Relaxed surfaces of MnCoAl (P4mm)

Miller indices refer to the conventional cell with roughly a = 2.9 Å, c = 8.8 Å. A slab's termination, or an adsorbate's site, needn't be the most stable one. Unless it was free, the lattice is the bulk crystal's, which may come from another functional.

A (001) slab (4 Al, 4 Co and 4 Mn atoms, net moment 1 μB), relaxed in r2SCAN with the first 6 atoms held:
12
Lattice="2.9102 0 0 0 2.9102 0 0 0 30.1002" pbc="T T F"
Al 1.455 1.455 11.519
Co 0 0 12.914
Mn 1.455 1.455 14.29
Mn 0 0 15.81
Al 1.455 1.455 17.425
Co 0 0 18.76
Mn 0 0 7.035
Al 1.455 1.455 8.743
Co 0 0 10.093
Al 1.455 1.455 20.185
Co 0 0 21.568
Mn 1.455 1.455 22.956

A (110) slab (24 Al, 24 Co and 24 Mn atoms), relaxed in r2SCAN:
72
Lattice="4.1156 0 0 0 17.3402 0 0 0 24.5689" pbc="T T F"
Mn 0 8.644 7.041
Mn 0 17.314 7.041
Al 2.058 1.615 7.132
Al 2.058 4.332 7.149
Mn 2.058 7.084 7.113
Al 2.058 10.285 7.132
Al 2.058 13.002 7.149
Mn 2.058 15.754 7.113
Co 0 2.918 7.177
Co 0 5.673 7.157
Co 0 11.588 7.177
Co 0 14.343 7.157
Mn 0 7.127 9.145
Mn 0 15.797 9.145
Al 0 1.601 9.206
Co 2.058 2.924 9.235
Al 0 4.351 9.22
Co 2.058 5.757 9.207
Mn 2.058 8.633 9.192
Al 0 10.271 9.206
Co 2.058 11.594 9.235
Al 0 13.021 9.22
Co 2.058 14.427 9.207
Mn 2.058 17.303 9.192
Co 0 5.77 11.245
Mn 0 8.642 11.246
Co 0 14.44 11.245
Mn 0 17.312 11.246
Al 2.058 1.591 11.267
Co 0 2.933 11.262
Al 2.058 4.366 11.268
Mn 2.058 7.138 11.259
Al 2.058 10.261 11.267
Co 0 11.603 11.262
Al 2.058 13.036 11.268
Mn 2.058 15.808 11.259
Al 0 1.591 13.302
Co 2.058 2.933 13.306
Al 0 4.366 13.301
Co 2.058 5.77 13.324
Mn 0 7.138 13.31
Mn 2.058 8.642 13.323
Al 0 10.261 13.302
Co 2.058 11.603 13.306
Al 0 13.036 13.301
Co 2.058 14.44 13.324
Mn 0 15.808 13.31
Mn 2.058 17.312 13.323
Co 0 2.924 15.334
Al 2.058 4.351 15.349
Co 0 11.594 15.334
Al 2.058 13.021 15.349
Al 2.058 1.601 15.362
Co 0 5.757 15.362
Mn 2.058 7.127 15.424
Mn 0 8.633 15.377
Al 2.058 10.271 15.362
Co 0 14.427 15.362
Mn 2.058 15.797 15.424
Mn 0 17.303 15.377
Al 0 1.615 17.437
Co 2.058 2.918 17.392
Al 0 4.332 17.42
Co 2.058 5.673 17.412
Al 0 10.285 17.437
Co 2.058 11.588 17.392
Al 0 13.002 17.42
Co 2.058 14.343 17.412
Mn 0 7.084 17.456
Mn 2.058 8.644 17.528
Mn 0 15.754 17.456
Mn 2.058 17.314 17.528

A (103) slab (20 Al, 20 Co and 20 Mn atoms), relaxed in r2SCAN with the first 12 atoms held:
60
Lattice="2.9102 0 0 0 24.6082 0 0 0 22.6565" pbc="T T F"
Mn 1.455 12.16 11.241
Mn 1.455 24.464 11.241
Mn 0 1.959 11.294
Co 0 6.103 11.337
Al 1.455 8.142 11.326
Co 0 10.158 11.29
Mn 0 14.264 11.294
Co 0 18.407 11.337
Al 1.455 20.447 11.326
Co 0 22.462 11.29
Al 1.455 4.13 11.415
Al 1.455 16.434 11.415
Mn 1.455 3.859 6.954
Mn 0 6.101 7.03
Mn 1.455 16.163 6.954
Mn 0 18.405 7.03
Co 0 1.865 7.157
Co 0 14.169 7.157
Al 1.455 8.291 7.286
Al 1.455 12.156 7.263
Al 1.455 20.595 7.286
Al 1.455 24.46 7.263
Co 0 10.2 7.356
Co 0 22.504 7.356
Mn 1.455 1.914 9.147
Mn 1.455 14.218 9.147
Mn 0 4.018 9.165
Mn 0 16.322 9.165
Al 1.455 6.23 9.331
Co 0 8.172 9.322
Al 1.455 10.19 9.311
Co 0 12.226 9.278
Al 1.455 18.534 9.331
Co 0 20.476 9.322
Al 1.455 22.494 9.311
Co 0 24.53 9.278
Mn 1.455 10.06 13.344
Mn 1.455 22.364 13.344
Al 1.455 2.108 13.413
Co 0 4.065 13.359
Al 1.455 6.06 13.355
Co 0 8.061 13.368
Mn 0 12.192 13.354
Al 1.455 14.412 13.413
Co 0 16.369 13.359
Al 1.455 18.364 13.355
Co 0 20.365 13.368
Mn 0 24.496 13.354
Co 0 1.997 15.307
Co 0 5.934 15.344
Co 0 14.301 15.307
Co 0 18.238 15.344
Al 1.455 3.96 15.424
Mn 1.455 7.958 15.376
Al 1.455 16.264 15.424
Mn 1.455 20.262 15.376
Mn 0 10.179 15.526
Mn 0 22.484 15.526
Al 1.455 0.129 15.72
Al 1.455 12.433 15.72

A (102) slab (20 Al, 20 Co and 20 Mn atoms), relaxed in r2SCAN with the first 24 atoms held:
60
Lattice="2.9102 0 0 0 20.8851 0 0 0 25.9199" pbc="T T F"
Al 1.455 0.506 10.863
Al 1.455 10.949 10.863
Mn 0 8.797 11.17
Mn 0 19.239 11.17
Mn 1.455 6.724 11.531
Mn 1.455 17.166 11.531
Co 0 4.77 11.972
Co 0 15.213 11.972
Al 1.455 2.801 12.403
Al 1.455 13.244 12.403
Co 0 0.804 12.815
Co 0 11.246 12.815
Al 1.455 9.327 13.279
Al 1.455 19.769 13.279
Mn 0 7.175 13.587
Mn 0 17.617 13.587
Mn 1.455 5.102 13.948
Mn 1.455 15.544 13.948
Co 0 3.148 14.389
Co 0 13.591 14.389
Al 1.455 1.179 14.819
Al 1.455 11.622 14.819
Co 0 9.624 15.231
Co 0 20.067 15.231
Co 0 8.088 7.238
Co 0 18.53 7.238
Al 1.455 6.031 7.608
Al 1.455 16.473 7.608
Co 0 4.11 8.085
Co 0 14.553 8.085
Al 1.455 2.212 8.378
Al 1.455 12.654 8.378
Mn 0 10.435 8.488
Mn 0 20.877 8.488
Mn 1.455 8.376 9.121
Mn 1.455 18.818 9.121
Co 0 6.432 9.589
Co 0 16.875 9.589
Al 1.455 4.425 10.011
Al 1.455 14.868 10.011
Co 0 2.41 10.41
Co 0 12.853 10.41
Al 1.455 7.707 15.649
Al 1.455 18.15 15.649
Mn 0 5.509 15.994
Mn 0 15.952 15.994
Mn 1.455 3.433 16.422
Mn 1.455 13.875 16.422
Co 0 1.439 16.858
Co 0 11.881 16.858
Al 1.455 9.921 17.229
Al 1.455 20.363 17.229
Co 0 7.952 17.551
Co 0 18.394 17.551
Al 1.455 6.166 18.257
Al 1.455 16.608 18.257
Mn 0 3.959 18.551
Mn 0 14.401 18.551
Mn 1.455 1.758 18.802
Mn 1.455 12.2 18.802

A (111) slab (24 Al, 24 Co and 24 Mn atoms), relaxed in r2SCAN with the first 28 atoms held:
72
Lattice="4.1156 0 0 0 17.8219 0 0 0 25.942" pbc="T T F"
Mn 0 6.454 10.793
Mn 2.058 15.365 10.793
Mn 2.058 7.933 11.144
Mn 0 16.844 11.144
Al 2.058 0.593 11.517
Al 0 9.504 11.517
Co 0 1.892 11.826
Co 2.058 10.803 11.826
Al 2.058 3.282 12.156
Al 0 12.193 12.156
Co 0 4.64 12.478
Co 2.058 13.551 12.478
Mn 2.058 5.979 12.795
Mn 0 14.89 12.795
Mn 0 7.458 13.147
Mn 2.058 16.369 13.147
Al 0 0.118 13.519
Al 2.058 9.029 13.519
Co 2.058 1.417 13.828
Co 0 10.328 13.828
Al 0 2.807 14.158
Al 2.058 11.718 14.158
Co 2.058 4.164 14.48
Co 0 13.075 14.48
Mn 0 5.503 14.798
Mn 2.058 14.414 14.798
Mn 2.058 6.982 15.149
Mn 0 15.893 15.149
Mn 0 0.004 7.113
Mn 2.058 8.915 7.113
Al 2.058 1.617 7.516
Al 0 10.528 7.516
Co 0 2.865 7.861
Co 2.058 11.775 7.861
Al 2.058 4.247 8.155
Al 0 13.158 8.155
Co 0 5.554 8.477
Co 2.058 14.465 8.477
Mn 2.058 6.89 8.814
Mn 0 15.801 8.814
Mn 0 8.374 9.046
Mn 2.058 17.285 9.046
Al 0 1.09 9.545
Al 2.058 10.001 9.545
Co 2.058 2.366 9.848
Co 0 11.277 9.848
Al 0 3.761 10.169
Al 2.058 12.672 10.169
Co 2.058 5.114 10.494
Co 0 14.025 10.494
Al 0 8.563 15.491
Al 2.058 17.474 15.491
Co 0 0.931 15.79
Co 2.058 9.842 15.79
Al 2.058 2.322 16.129
Al 0 11.233 16.129
Co 0 3.685 16.478
Co 2.058 12.596 16.478
Mn 2.058 5.01 16.953
Mn 0 13.921 16.953
Mn 0 6.492 17.13
Mn 2.058 15.403 17.13
Al 2.058 8.042 17.54
Al 0 16.953 17.54
Co 2.058 0.41 17.761
Co 0 9.321 17.761
Al 0 1.769 18.121
Al 2.058 10.68 18.121
Co 2.058 3.03 18.424
Co 0 11.941 18.424
Mn 0 4.434 18.828
Mn 2.058 13.345 18.828

A (203) slab (16 Al, 16 Co and 16 Mn atoms, net moment 1.4 μB), relaxed in r2SCAN with the first 20 atoms held:
48
Lattice="2.9102 0 0 0 19.414 0 0 0 25.3072" pbc="T T F"
Co 0 12.876 10.367
Co 0 19.406 10.396
Mn 1.455 4.398 10.985
Al 1.455 10.975 11.039
Al 1.455 17.559 11.096
Co 0 2.514 11.666
Co 0 9.045 11.696
Mn 0 15.462 11.669
Al 1.455 0.614 12.339
Mn 1.455 13.45 12.285
Al 1.455 7.198 12.395
Mn 0 5.101 12.969
Co 0 11.567 12.966
Co 0 18.097 12.996
Mn 1.455 3.089 13.585
Al 1.455 9.667 13.638
Al 1.455 16.251 13.695
Co 0 1.206 14.266
Co 0 7.736 14.295
Mn 0 14.154 14.268
Al 1.455 3.076 7.289
Co 0 14.236 7.848
Co 0 1.313 7.927
Mn 1.455 5.757 8.298
Al 1.455 18.896 8.43
Al 1.455 12.229 8.452
Mn 0 16.715 8.815
Co 0 3.9 9.031
Co 0 10.39 9.18
Al 1.455 8.522 9.703
Mn 1.455 14.752 9.683
Al 1.455 1.926 9.771
Mn 0 6.413 10.328
Mn 1.455 12.114 14.941
Al 1.455 18.728 14.865
Al 1.455 5.873 14.962
Mn 0 3.703 15.569
Co 0 10.171 15.629
Co 0 16.884 15.573
Mn 1.455 1.661 16.217
Al 1.455 8.255 16.258
Al 1.455 15.117 16.358
Co 0 6.293 16.842
Co 0 19.164 16.906
Mn 0 12.928 16.987
Mn 1.455 10.753 17.504
Al 1.455 4.537 17.756
Mn 0 2.305 18.233
